Relaxed point defects in AlGeTe (R-3m)

Each is one defect in a periodic cell, named by the atoms that it adds and removes. Nearby atoms may have rearranged, and its site needn't be the most stable one. Unless it was free, the lattice is the bulk crystal's, which may come from another functional.

One interstitial Te atom (Al28Ge28Te29, charge +1, atomic moments summing to 0.6 μB), loosely relaxed in r2SCAN+rVV10:
85
Lattice="-8.1106 -7.024 0 2.0277 -10.536 0 -4.0553 -2.3413 23.7836" pbc="T T T"
Ge -2.935 -14.371 0.659
Ge -5.956 -10.466 1.213
Ge -1.958 -10.429 1.196
Ge -8.23 -7.076 1.195
Ge -0.14 -7.025 1.211
Ge -4.095 -6.893 1.201
Ge -1.748 -3.512 1.218
Ge -1.626 -12.734 1.986
Ge -7.95 -9.342 2.118
Ge -3.993 -9.303 2.079
Ge 0.002 -9.305 2.112
Ge -2.09 -5.802 2.101
Ge -6.64 -12.579 2.308
Ge -6.244 -6.336 2.336
Te -4.6 -14.185 2.624
Al -2.224 -12.968 4.381
Al -8.166 -9.383 4.604
Al -4.145 -9.352 4.561
Al -0.083 -9.383 4.579
Al -2.104 -5.861 4.576
Al -6.334 -12.805 4.782
Al -6.244 -6.004 4.79
Te -0.151 -11.756 5.717
Te -4.13 -11.709 5.781
Te -2.118 -8.203 5.815
Te -4.176 -4.701 5.776
Te -6.248 -15.235 5.944
Te -8.351 -11.649 6.008
Te -6.161 -8.336 6.01
Te -2.044 -12.884 9.347
Te -6.102 -12.878 9.37
Te -8.139 -9.365 9.402
Te -4.069 -9.38 9.39
Te -0.024 -9.378 9.377
Te -6.106 -5.861 9.377
Te -2.057 -5.863 9.384
Al -6.115 -15.221 10.646
Al -4.07 -11.725 10.648
Al -4.087 -4.675 10.646
Al -8.142 -11.717 10.652
Al -0.045 -11.712 10.66
Al -6.105 -8.198 10.658
Al -2.05 -8.203 10.661
Al -6.099 -15.234 13.195
Al -8.128 -11.73 13.195
Al -4.06 -11.721 13.194
Al -10.164 -8.208 13.205
Al -6.086 -8.207 13.2
Al -2.035 -8.22 13.205
Al -4.068 -4.694 13.192
Te -8.13 -14.064 14.48
Te -4.076 -14.06 14.466
Te -10.158 -10.55 14.472
Te -6.104 -10.554 14.461
Te -2.052 -10.552 14.494
Te -8.13 -7.043 14.467
Te -4.063 -7.031 14.471
Te -5.957 -8.195 17.901
Te -6.014 -15.171 17.958
Te -8.054 -11.657 17.981
Te -3.994 -11.685 18.013
Te -10.086 -8.175 18.008
Te -1.94 -8.172 18.008
Te -3.992 -4.652 18.008
Al -7.981 -7.013 19.12
Al -8.035 -13.996 19.23
Al -6.034 -10.488 19.24
Al -3.989 -7.005 19.234
Al -4.006 -14.029 19.258
Al -10.083 -10.512 19.267
Al -1.978 -10.507 19.269
Ge -7.973 -7.03 21.562
Ge -10.111 -17.553 21.735
Ge -8.026 -13.97 21.691
Ge -4.003 -14.038 21.723
Ge -10.08 -10.528 21.734
Ge -6.037 -10.492 21.71
Ge -3.984 -7.009 21.701
Ge -8.032 -16.361 22.289
Ge -10.091 -12.868 22.54
Ge -1.993 -12.864 22.535
Ge -6.02 -12.815 22.533
Ge -8.091 -9.306 22.511
Ge -4.032 -9.319 22.546
Ge -6.014 -5.837 22.536

One interstitial Te atom (Al28Ge28Te29, charge -1, atomic moments summing to 0.4 μB), loosely relaxed in r2SCAN+rVV10:
85
Lattice="-8.1106 -7.024 0 2.0277 -10.536 0 -4.0553 -2.3413 23.7836" pbc="T T T"
Ge -4.008 -14.036 1.174
Ge -6.03 -10.524 1.179
Ge -1.976 -10.521 1.194
Ge -8.057 -7.012 1.197
Ge -4.004 -7.015 1.203
Ge 0.05 -7.014 1.192
Ge -1.975 -3.503 1.194
Ge -6.049 -12.852 1.989
Ge -2 -12.858 1.986
Ge -4.026 -9.348 2.007
Ge 0.036 -9.345 2.011
Ge -6.05 -5.827 1.998
Ge -1.993 -5.833 2.012
Ge 0.037 -2.323 1.996
Al -6.045 -12.865 4.441
Al -1.998 -12.876 4.435
Al -8.073 -9.364 4.448
Al -4.035 -9.356 4.464
Al 0.041 -9.363 4.471
Al -6.056 -5.839 4.451
Al -1.987 -5.844 4.469
Te -6.046 -15.188 5.707
Te -8.067 -11.694 5.72
Te -4.026 -11.705 5.706
Te 0.024 -11.726 5.693
Te -6.073 -8.175 5.716
Te -2.005 -8.192 5.711
Te -4.036 -4.671 5.705
Te -7.726 -16.602 8.793
Te -1.956 -5.782 8.949
Te -4.195 -9.461 8.973
Te -2.005 -12.844 9.28
Te -5.997 -5.854 9.275
Te -5.999 -12.899 9.394
Te -8.15 -9.498 9.508
Al -3.908 -4.727 10.446
Al -6.174 -15.329 10.459
Al -0.028 -11.543 10.488
Al -6.034 -8.231 10.475
Al -3.194 -7.542 10.524
Al -8.159 -11.944 10.597
Al -3.954 -11.579 10.556
Te -1.2 -8.638 11.646
Al -6.149 -15.275 13.021
Al -5.949 -8.236 13.038
Al -3.887 -4.802 13.011
Al -3.897 -11.652 13.111
Al -10.174 -8.178 13.056
Al -8.098 -11.913 13.152
Al -1.884 -8.279 14.047
Te -3.98 -14.12 14.137
Te -10.069 -10.58 14.349
Te -6.043 -10.59 14.29
Te -8.063 -7.09 14.286
Te -4.112 -6.992 14.574
Te -7.811 -14.015 14.801
Te -1.97 -10.81 14.779
Te -5.987 -15.228 18.006
Te -8.042 -11.68 17.998
Te -4.011 -11.708 18.003
Te -10.048 -8.185 18.012
Te -6.018 -8.187 17.987
Te -1.958 -8.18 18.024
Te -3.981 -4.651 17.992
Al -8.021 -14.027 19.248
Al -1.971 -10.543 19.248
Al -3.988 -14.039 19.274
Al -10.071 -10.52 19.272
Al -6.027 -10.516 19.269
Al -8.033 -7.018 19.279
Al -4.009 -6.995 19.251
Ge -10.079 -17.554 21.704
Ge -8.04 -14.038 21.705
Ge -3.986 -14.039 21.725
Ge -10.076 -10.526 21.725
Ge -6.023 -10.524 21.721
Ge -8.039 -7.023 21.727
Ge -3.992 -7.017 21.709
Ge -8.065 -16.373 22.51
Ge -10.089 -12.862 22.516
Ge -6.034 -12.856 22.529
Ge -1.982 -12.854 22.536
Ge -8.066 -9.351 22.542
Ge -4.01 -9.348 22.526
Ge -6.034 -5.836 22.533

Al in place of one Te atom (Al29Ge28Te27, charge -3), relaxed in r2SCAN+rVV10:
84
Lattice="-8.1106 -7.024 0 2.0277 -10.536 0 -4.0553 -2.3413 23.7836" pbc="T T T"
Ge -4.032 -14.074 1.296
Ge -2.037 -10.582 1.326
Ge -6.086 -10.549 1.286
Ge -8.09 -7.027 1.329
Ge -4.06 -7.009 1.287
Ge -0.025 -7.016 1.314
Ge -2.055 -3.537 1.294
Ge -6.088 -12.889 2.087
Ge -0.024 -9.366 2.082
Ge -4.077 -9.349 2.084
Ge -0.035 -2.358 2.092
Ge -2.049 -12.907 2.202
Ge -6.083 -5.844 2.194
Ge -2.069 -5.846 2.187
Al -0.011 -9.378 4.539
Al -6.095 -12.893 4.558
Al -8.131 -9.416 4.563
Al -4.084 -9.371 4.555
Al -2.033 -13.344 4.698
Al -5.714 -5.661 4.693
Al -2.431 -5.666 4.683
Te -6.082 -15.248 5.713
Te -8.166 -11.779 5.72
Te -4.045 -11.723 5.697
Te -0.041 -11.73 5.701
Te -6.13 -8.187 5.717
Te -2.044 -8.196 5.715
Al -4.074 -4.726 6.355
Te -6.054 -5.852 9.132
Te -6.053 -12.864 9.238
Te -2.028 -12.86 9.164
Te -8.096 -9.361 9.245
Te 0.017 -9.358 9.209
Te -1.995 -5.838 9.17
Te -4.027 -9.346 9.251
Al -4.051 -4.675 10.42
Al -6.055 -15.234 10.482
Al -8.096 -11.718 10.51
Al -4.027 -11.686 10.513
Al -0.025 -11.698 10.482
Al -6.085 -8.166 10.499
Al -1.988 -8.15 10.501
Al -6.092 -15.227 13.029
Al -10.152 -8.201 13.029
Al -6.081 -8.212 13.042
Al -2.011 -8.198 13.049
Al -4.063 -4.695 12.985
Al -8.098 -11.714 13.055
Al -4.056 -11.701 13.06
Te -4.055 -14.065 14.316
Te -8.126 -7.036 14.33
Te -4.057 -7.016 14.319
Te -2.053 -3.525 14.309
Te -8.11 -14.053 14.367
Te -6.089 -10.54 14.38
Te -2.03 -10.537 14.361
Te -6.074 -15.214 18.041
Te -8.106 -11.709 18.045
Te -10.132 -8.201 18.045
Te -6.075 -8.204 18.049
Te -4.049 -4.684 18.041
Te -4.046 -11.712 18.053
Te -2.02 -8.201 18.052
Al -4.052 -14.051 19.349
Al -8.108 -14.049 19.34
Al -10.14 -10.539 19.342
Al -6.084 -10.545 19.349
Al -2.025 -10.542 19.349
Al -8.11 -7.022 19.33
Al -4.056 -7.024 19.337
Ge -10.134 -17.576 21.803
Ge -8.099 -14.066 21.793
Ge -4.04 -14.064 21.806
Ge -6.076 -10.561 21.805
Ge -10.132 -10.547 21.796
Ge -8.104 -7.036 21.78
Ge -4.052 -7.04 21.791
Ge -8.119 -16.397 22.624
Ge -10.148 -12.884 22.613
Ge -6.09 -12.897 22.643
Ge -2.03 -12.88 22.647
Ge -8.119 -9.364 22.616
Ge -4.073 -9.367 22.634
Ge -6.097 -5.862 22.624

Al in place of one Te atom (Al29Ge28Te27, charge -2, atomic moments summing to 0.3 μB), relaxed in r2SCAN+rVV10:
84
Lattice="-8.1106 -7.024 0 2.0277 -10.536 0 -4.0553 -2.3413 23.7836" pbc="T T T"
Ge -4.031 -14.074 1.325
Ge -2.036 -10.569 1.317
Ge -6.086 -10.549 1.294
Ge -8.098 -7.033 1.321
Ge -4.063 -7.012 1.314
Ge -0.014 -7.022 1.311
Ge -2.055 -3.544 1.314
Ge -6.087 -12.887 2.094
Ge -4.079 -9.353 2.091
Ge -0.023 -9.366 2.084
Ge -0.036 -2.359 2.093
Ge -2.043 -12.884 2.193
Ge -6.102 -5.855 2.194
Ge -2.054 -5.861 2.183
Al -0.024 -9.387 4.537
Al -6.064 -12.89 4.557
Al -8.144 -9.434 4.556
Al -4.098 -9.354 4.553
Al -2.021 -13.101 4.694
Al -5.946 -5.779 4.697
Al -2.221 -5.788 4.683
Te -4.063 -11.678 5.745
Te -6.144 -15.228 5.756
Te -8.11 -11.773 5.763
Te 0.009 -11.702 5.761
Te -2.048 -8.255 5.764
Te -6.156 -8.234 5.759
Al -4.082 -4.718 5.959
Te -6.066 -5.843 9.149
Te -2.015 -5.835 9.148
Te -6.076 -12.866 9.204
Te -2.021 -12.868 9.161
Te -8.097 -9.353 9.209
Te -4.037 -9.361 9.219
Te 0.012 -9.358 9.226
Al -4.052 -4.674 10.442
Al -6.06 -15.213 10.474
Al -8.119 -11.705 10.47
Al -4.045 -11.706 10.475
Al -0.012 -11.711 10.476
Al -6.078 -8.168 10.469
Al -2.02 -8.153 10.474
Al -6.069 -15.227 13.025
Al -8.121 -11.726 13.019
Al -4.04 -11.718 13.023
Al -10.149 -8.207 13.024
Al -6.076 -8.181 13.017
Al -2.018 -8.179 13.025
Al -4.056 -4.693 13.008
Te -8.102 -14.058 14.333
Te -4.052 -14.055 14.323
Te -6.091 -10.538 14.287
Te -2.034 -10.523 14.317
Te -8.124 -7.035 14.314
Te -4.056 -7.021 14.326
Te -2.04 -3.524 14.316
Te -6.068 -15.218 18.07
Te -8.096 -11.717 18.081
Te -4.041 -11.708 18.086
Te -10.127 -8.201 18.064
Te -6.072 -8.206 18.069
Te -2.017 -8.2 18.073
Te -4.046 -4.684 18.077
Al -8.107 -7.027 19.346
Al -8.105 -14.059 19.361
Al -4.05 -14.051 19.368
Al -10.131 -10.538 19.356
Al -6.079 -10.54 19.369
Al -2.014 -10.539 19.365
Al -4.053 -7.029 19.354
Ge -10.124 -17.575 21.822
Ge -8.097 -14.069 21.817
Ge -4.042 -14.066 21.824
Ge -10.126 -10.548 21.812
Ge -6.076 -10.55 21.824
Ge -8.104 -7.039 21.8
Ge -4.051 -7.038 21.809
Ge -10.146 -12.884 22.625
Ge -6.09 -12.887 22.644
Ge -2.029 -12.883 22.647
Ge -8.121 -9.361 22.643
Ge -4.064 -9.366 22.64
Ge -6.1 -5.864 22.643
Ge -8.111 -16.399 22.651

Ge in place of one Al atom (Al27Ge29Te28, charge -1), loosely relaxed in r2SCAN+rVV10:
84
Lattice="-8.1106 -7.024 0 2.0277 -10.536 0 -4.0553 -2.3413 23.7836" pbc="T T T"
Ge -4.051 -14.048 1.239
Ge -6.082 -10.536 1.239
Ge -2.024 -10.535 1.239
Ge -8.107 -7.026 1.237
Ge -4.053 -7.025 1.239
Ge 0.004 -7.023 1.238
Ge -2.026 -3.512 1.234
Ge -6.097 -12.867 2.056
Ge -2.042 -12.866 2.057
Ge -4.071 -9.357 2.056
Ge -0.013 -9.356 2.055
Ge -6.098 -5.843 2.053
Ge -2.043 -5.844 2.053
Ge -0.019 -2.333 2.058
Al -6.091 -12.88 4.519
Al -2.033 -12.883 4.519
Al -8.132 -9.364 4.522
Al -4.066 -9.376 4.518
Al -0.007 -9.378 4.518
Al -6.085 -5.853 4.513
Al -2.04 -5.855 4.515
Te -6.095 -15.224 5.774
Te -8.128 -11.707 5.781
Te -4.066 -11.716 5.782
Te -0.023 -11.71 5.799
Te -6.101 -8.195 5.771
Te -2.042 -8.199 5.771
Te -4.07 -4.684 5.786
Te -4.058 -9.404 9.187
Te -6.086 -12.857 9.341
Te -8.099 -9.335 9.349
Te 0.018 -9.339 9.331
Te -6.079 -5.809 9.301
Te -2.026 -5.833 9.262
Te -2.005 -13.003 9.581
Al -4.002 -11.684 10.54
Al -5.994 -8.157 10.549
Al -2.123 -8.165 10.534
Al -6.071 -15.212 10.586
Al -8.15 -11.69 10.56
Al -0.032 -11.678 10.573
Ge -4.04 -6.188 11.119
Al -8.084 -18.643 13.107
Al -6.094 -15.2 13.127
Al -8.114 -11.689 13.102
Al -4.065 -11.615 13.079
Al -6.022 -8.136 13.132
Al -2.095 -8.148 13.117
Al -4.052 -4.702 13.131
Te -4.045 -13.989 14.329
Te -2.051 -3.469 14.348
Te -8.14 -14.022 14.397
Te -6.112 -10.504 14.404
Te -2.037 -10.494 14.416
Te -8.085 -6.984 14.441
Te -4.059 -7.027 14.589
Te -6.068 -15.203 18.021
Te -8.096 -11.697 18.02
Te -4.041 -11.694 18.021
Te -10.122 -8.185 18.02
Te -6.072 -8.188 18.032
Te -2.006 -8.184 18.026
Te -4.041 -4.666 18.022
Al -8.1 -14.034 19.295
Al -4.047 -14.033 19.29
Al -10.128 -10.525 19.29
Al -6.077 -10.529 19.293
Al -2.017 -10.525 19.289
Al -8.104 -7.01 19.29
Al -4.045 -7.011 19.285
Ge -10.122 -17.563 21.749
Ge -4.039 -14.051 21.75
Ge -4.043 -7.024 21.747
Ge -8.093 -14.047 21.755
Ge -10.123 -10.539 21.751
Ge -6.064 -10.537 21.754
Ge -8.099 -7.029 21.751
Ge -8.114 -16.381 22.57
Ge -10.143 -12.871 22.569
Ge -6.081 -12.868 22.57
Ge -2.03 -12.87 22.569
Ge -8.112 -9.361 22.57
Ge -4.054 -9.355 22.568
Ge -6.089 -5.846 22.565

Ge in place of one Te atom (Al28Ge29Te27, charge -2), relaxed in r2SCAN+rVV10:
84
Lattice="-8.1106 -7.024 0 2.0277 -10.536 0 -4.0553 -2.3413 23.7836" pbc="T T T"
Ge -4.033 -14.072 1.264
Ge -2.033 -10.571 1.27
Ge -6.083 -10.549 1.25
Ge -8.092 -7.031 1.271
Ge -4.058 -7.014 1.258
Ge -0.017 -7.026 1.267
Ge -2.046 -3.537 1.26
Ge -0.019 -9.371 2.046
Ge -6.091 -12.888 2.051
Ge -2.044 -12.89 2.137
Ge -4.072 -9.356 2.05
Ge -6.094 -5.852 2.137
Ge -2.055 -5.855 2.133
Ge -0.028 -2.353 2.057
Al -6.103 -12.895 4.52
Al -8.123 -9.392 4.526
Al -4.067 -9.393 4.519
Al -0.012 -9.381 4.506
Al -2.033 -13.22 4.622
Al -5.822 -5.718 4.628
Al -2.322 -5.716 4.621
Te -6.091 -15.245 5.717
Te -8.154 -11.749 5.722
Te -4.059 -11.737 5.713
Te -0.035 -11.727 5.71
Te -6.103 -8.2 5.719
Te -2.045 -8.2 5.716
Ge -4.075 -4.705 6
Te -6.075 -12.871 9.299
Te -2.022 -12.863 9.269
Te -8.108 -9.363 9.301
Te -4.045 -9.358 9.309
Te 0.007 -9.358 9.3
Te -6.082 -5.856 9.256
Te -2.012 -5.847 9.265
Al -4.06 -4.679 10.524
Al -6.071 -15.22 10.566
Al -8.116 -11.708 10.571
Al -4.046 -11.703 10.574
Al -0.013 -11.702 10.568
Al -6.091 -8.177 10.568
Al -2.022 -8.169 10.572
Al -6.082 -15.236 13.115
Al -8.11 -11.716 13.117
Al -4.047 -11.714 13.121
Al -10.148 -8.202 13.116
Al -6.081 -8.199 13.116
Al -2.022 -8.204 13.121
Al -4.058 -4.695 13.082
Te -8.112 -14.056 14.41
Te -4.057 -14.061 14.397
Te -10.156 -10.548 14.394
Te -6.087 -10.542 14.405
Te -2.035 -10.539 14.424
Te -8.123 -7.04 14.41
Te -4.058 -7.022 14.401
Te -6.069 -15.216 18.022
Te -8.1 -11.708 18.023
Te -4.044 -11.706 18.03
Te -10.131 -8.194 18.025
Te -6.071 -8.197 18.026
Te -2.014 -8.199 18.025
Te -4.045 -4.68 18.021
Al -8.105 -14.048 19.31
Al -4.049 -14.047 19.316
Al -10.133 -10.535 19.31
Al -6.081 -10.538 19.317
Al -2.023 -10.536 19.32
Al -8.107 -7.022 19.305
Al -4.049 -7.022 19.306
Ge -10.127 -17.572 21.773
Ge -8.099 -14.064 21.763
Ge -4.038 -14.062 21.771
Ge -6.071 -10.555 21.772
Ge -10.125 -10.548 21.764
Ge -8.101 -7.039 21.756
Ge -4.051 -7.037 21.76
Ge -8.114 -16.395 22.592
Ge -10.147 -12.883 22.579
Ge -6.089 -12.891 22.595
Ge -2.026 -12.879 22.596
Ge -8.115 -9.367 22.587
Ge -4.065 -9.366 22.592
Ge -6.096 -5.859 22.59

Ge in place of one Te atom (Al28Ge29Te27, charge -1, atomic moments summing to 0.5 μB), relaxed in r2SCAN+rVV10:
84
Lattice="-8.1106 -7.024 0 2.0277 -10.536 0 -4.0553 -2.3413 23.7836" pbc="T T T"
Ge -4.044 -14.064 1.286
Ge -2.034 -10.551 1.276
Ge -6.086 -10.545 1.267
Ge -8.105 -7.033 1.277
Ge -4.059 -7.018 1.276
Ge -0.003 -7.026 1.273
Ge -2.043 -3.533 1.276
Ge -6.094 -12.879 2.075
Ge -2.044 -12.876 2.118
Ge -4.078 -9.355 2.07
Ge -0.019 -9.363 2.064
Ge -6.102 -5.853 2.122
Ge -2.046 -5.857 2.115
Ge -0.03 -2.349 2.07
Al -6.091 -12.887 4.536
Al -8.132 -9.397 4.532
Al -4.08 -9.37 4.531
Al -0.018 -9.376 4.52
Al -2.031 -13.001 4.609
Al -6.01 -5.818 4.614
Al -2.141 -5.818 4.605
Ge -4.077 -4.699 5.556
Te -6.125 -15.227 5.763
Te -8.122 -11.733 5.77
Te -4.077 -11.701 5.757
Te -0.002 -11.703 5.762
Te -6.124 -8.222 5.766
Te -2.049 -8.228 5.766
Te -2.021 -12.882 9.244
Te -6.071 -5.848 9.244
Te -2.026 -5.844 9.237
Te -6.081 -12.876 9.272
Te -8.103 -9.363 9.276
Te -4.046 -9.364 9.277
Te 0.005 -9.362 9.283
Al -6.073 -15.218 10.546
Al -8.122 -11.709 10.543
Al -4.05 -11.711 10.541
Al -0.01 -11.711 10.545
Al -6.083 -8.18 10.543
Al -2.03 -8.173 10.545
Al -4.056 -4.68 10.534
Al -6.072 -15.236 13.099
Al -8.117 -11.728 13.095
Al -4.043 -11.721 13.093
Al -10.145 -8.209 13.098
Al -6.077 -8.193 13.094
Al -2.022 -8.2 13.098
Al -4.057 -4.697 13.092
Te -8.108 -14.065 14.391
Te -4.057 -14.056 14.39
Te -10.149 -10.55 14.386
Te -6.089 -10.544 14.363
Te -2.033 -10.539 14.39
Te -8.12 -7.042 14.387
Te -4.056 -7.032 14.39
Te -10.125 -8.205 18.05
Te -6.069 -15.22 18.054
Te -8.096 -11.717 18.057
Te -4.042 -11.712 18.065
Te -6.07 -8.206 18.058
Te -2.013 -8.204 18.053
Te -4.042 -4.685 18.059
Al -8.105 -14.057 19.331
Al -4.048 -14.053 19.336
Al -10.128 -10.541 19.332
Al -6.079 -10.543 19.336
Al -2.014 -10.542 19.331
Al -8.107 -7.028 19.323
Al -4.048 -7.03 19.326
Ge -10.124 -17.572 21.788
Ge -8.099 -14.065 21.788
Ge -4.042 -14.062 21.793
Ge -10.124 -10.548 21.789
Ge -6.073 -10.549 21.792
Ge -8.104 -7.036 21.779
Ge -4.047 -7.038 21.782
Ge -8.115 -16.395 22.614
Ge -10.146 -12.883 22.599
Ge -6.09 -12.884 22.606
Ge -2.028 -12.878 22.606
Ge -8.117 -9.361 22.606
Ge -4.062 -9.368 22.604
Ge -6.095 -5.86 22.604

Te in place of one Al atom (Al27Ge28Te29, charge +1), relaxed in r2SCAN+rVV10:
84
Lattice="-8.1106 -7.024 0 2.0277 -10.536 0 -4.0553 -2.3413 23.7836" pbc="T T T"
Ge -4.054 -14.05 1.264
Ge -6.084 -10.533 1.273
Ge -2.028 -10.534 1.256
Ge -8.113 -7.024 1.26
Ge -4.057 -7.023 1.262
Ge 0.002 -7.026 1.268
Ge -2.037 -3.509 1.262
Ge -2.044 -5.845 2.049
Ge -6.1 -12.867 2.058
Ge -2.05 -12.86 2.064
Ge -4.068 -9.354 2.059
Ge -0.02 -9.36 2.059
Ge -6.105 -5.847 2.055
Ge -0.026 -2.334 2.058
Al -6.084 -12.877 4.528
Al -2.039 -12.869 4.524
Al -4.07 -9.375 4.53
Al -0.009 -9.378 4.53
Al -8.132 -9.344 4.53
Al -6.093 -5.853 4.51
Al -2.048 -5.849 4.51
Te -6.097 -15.223 5.775
Te -8.131 -11.701 5.76
Te -4.068 -11.708 5.792
Te -0.025 -11.707 5.807
Te -6.101 -8.188 5.779
Te -2.043 -8.189 5.763
Te -4.08 -4.678 5.761
Te -1.754 -5.951 8.862
Te -1.959 -13.001 9.328
Te -5.977 -12.877 9.258
Te -8.065 -9.39 9.305
Te -4.025 -9.363 9.283
Te -6.208 -5.851 9.261
Te -8.027 -16.422 9.374
Al -8.111 -11.79 10.408
Al -3.909 -11.761 10.496
Al -0.015 -11.786 10.526
Al -2.019 -8.067 10.451
Al -6.1 -15.136 10.638
Al -6.051 -8.201 10.555
Te -4.048 -5.71 11.057
Al -8.166 -11.797 12.973
Al -4.033 -11.713 13.035
Al -10.143 -8.2 13.057
Al -6.057 -8.16 13.117
Al -2.048 -8.141 13.06
Al -6.106 -15.214 13.183
Al -4.188 -4.79 13.547
Te -6.149 -10.584 14.228
Te -10.142 -10.561 14.335
Te -2.033 -10.511 14.317
Te -8.161 -14.038 14.413
Te -8.125 -7.05 14.396
Te -4.148 -13.969 14.517
Te -4.064 -7.19 14.632
Te -6.077 -15.219 18.06
Te -8.097 -11.712 18.056
Te -4.043 -11.707 18.059
Te -10.128 -8.206 18.054
Te -6.07 -8.203 18.071
Te -2.012 -8.2 18.078
Te -4.04 -4.691 18.075
Al -8.103 -14.044 19.33
Al -4.053 -14.049 19.318
Al -10.124 -10.541 19.326
Al -6.079 -10.544 19.323
Al -2.017 -10.547 19.324
Al -8.109 -7.029 19.318
Al -4.047 -7.034 19.334
Ge -10.127 -17.572 21.789
Ge -8.101 -14.055 21.793
Ge -4.047 -14.059 21.78
Ge -10.128 -10.546 21.79
Ge -6.071 -10.542 21.786
Ge -8.104 -7.034 21.785
Ge -4.047 -7.035 21.799
Ge -8.121 -16.388 22.589
Ge -10.146 -12.876 22.591
Ge -6.089 -12.873 22.582
Ge -2.04 -12.883 22.583
Ge -8.117 -9.366 22.586
Ge -4.058 -9.371 22.589
Ge -6.096 -5.855 22.586

Te in place of one Al atom (Al27Ge28Te29, charge -1), loosely relaxed in r2SCAN+rVV10:
84
Lattice="-8.1106 -7.024 0 2.0277 -10.536 0 -4.0553 -2.3413 23.7836" pbc="T T T"
Ge -4.041 -14.038 1.22
Ge -6.079 -10.532 1.2
Ge -2.017 -10.528 1.217
Ge -8.1 -7.016 1.201
Ge -4.047 -7.017 1.219
Ge 0.008 -7.014 1.207
Ge -2.021 -3.505 1.217
Ge -6.092 -12.862 2.019
Ge -2.033 -12.854 2.041
Ge -4.072 -9.352 2.014
Ge -0.002 -9.345 2.016
Ge -6.094 -5.837 2.021
Ge -2.034 -5.838 2.035
Ge -0.004 -2.32 2.011
Al -6.082 -12.867 4.474
Al -2.019 -12.864 4.503
Al -4.057 -9.356 4.468
Al 0.023 -9.358 4.471
Al -8.087 -9.342 4.463
Al -2.018 -5.856 4.499
Al -6.086 -5.841 4.478
Te -8.099 -11.675 5.724
Te -4.074 -11.687 5.728
Te 0.028 -11.689 5.728
Te -2.025 -8.219 5.724
Te -4.065 -4.682 5.737
Te -6.081 -15.205 5.757
Te -6.076 -8.174 5.754
Te -1.77 -5.987 8.817
Te -1.959 -12.631 8.906
Te -5.984 -12.869 9.328
Te -8.026 -9.298 9.392
Te -4.011 -9.331 9.408
Te -7.91 -16.38 9.528
Te -5.739 -5.645 9.675
Al -8.202 -11.797 10.381
Al -3.852 -11.797 10.477
Al -0.104 -11.815 10.504
Al -1.951 -7.997 10.472
Al -5.946 -15.091 10.745
Al -5.989 -8.126 10.678
Te -3.738 -4.759 11.457
Al -8.354 -11.845 12.966
Al -4.057 -11.847 13.039
Al -2.159 -8.132 13.048
Al -10.306 -8.326 13.06
Al -6.147 -8.222 13.191
Al -6.16 -15.2 13.271
Al -4.313 -4.835 13.915
Te -6.235 -10.685 14.158
Te -2.128 -10.541 14.327
Te -8.277 -14.069 14.45
Te -8.264 -7.106 14.365
Te -10.173 -10.571 14.556
Te -4.294 -13.956 14.741
Te -4.16 -7.309 14.734
Te -6.093 -15.225 18.022
Te -8.098 -11.705 18.001
Te -4.055 -11.678 18.02
Te -10.145 -8.187 18
Te -6.11 -8.2 18.026
Te -2.015 -8.192 18.025
Te -4.054 -4.677 18.032
Al -8.112 -14.033 19.286
Al -4.072 -14.03 19.271
Al -10.125 -10.524 19.27
Al -6.096 -10.533 19.29
Al -2.025 -10.527 19.286
Al -8.133 -7.023 19.29
Al -4.068 -7.032 19.271
Ge -10.121 -17.554 21.737
Ge -8.094 -14.043 21.738
Ge -4.043 -14.048 21.728
Ge -10.124 -10.533 21.729
Ge -6.074 -10.538 21.742
Ge -8.104 -7.026 21.741
Ge -4.048 -7.024 21.727
Ge -10.145 -12.868 22.536
Ge -2.032 -12.864 22.538
Ge -4.062 -9.354 22.543
Ge -6.091 -5.843 22.548
Ge -8.114 -16.373 22.556
Ge -6.083 -12.868 22.553
Ge -8.116 -9.355 22.555
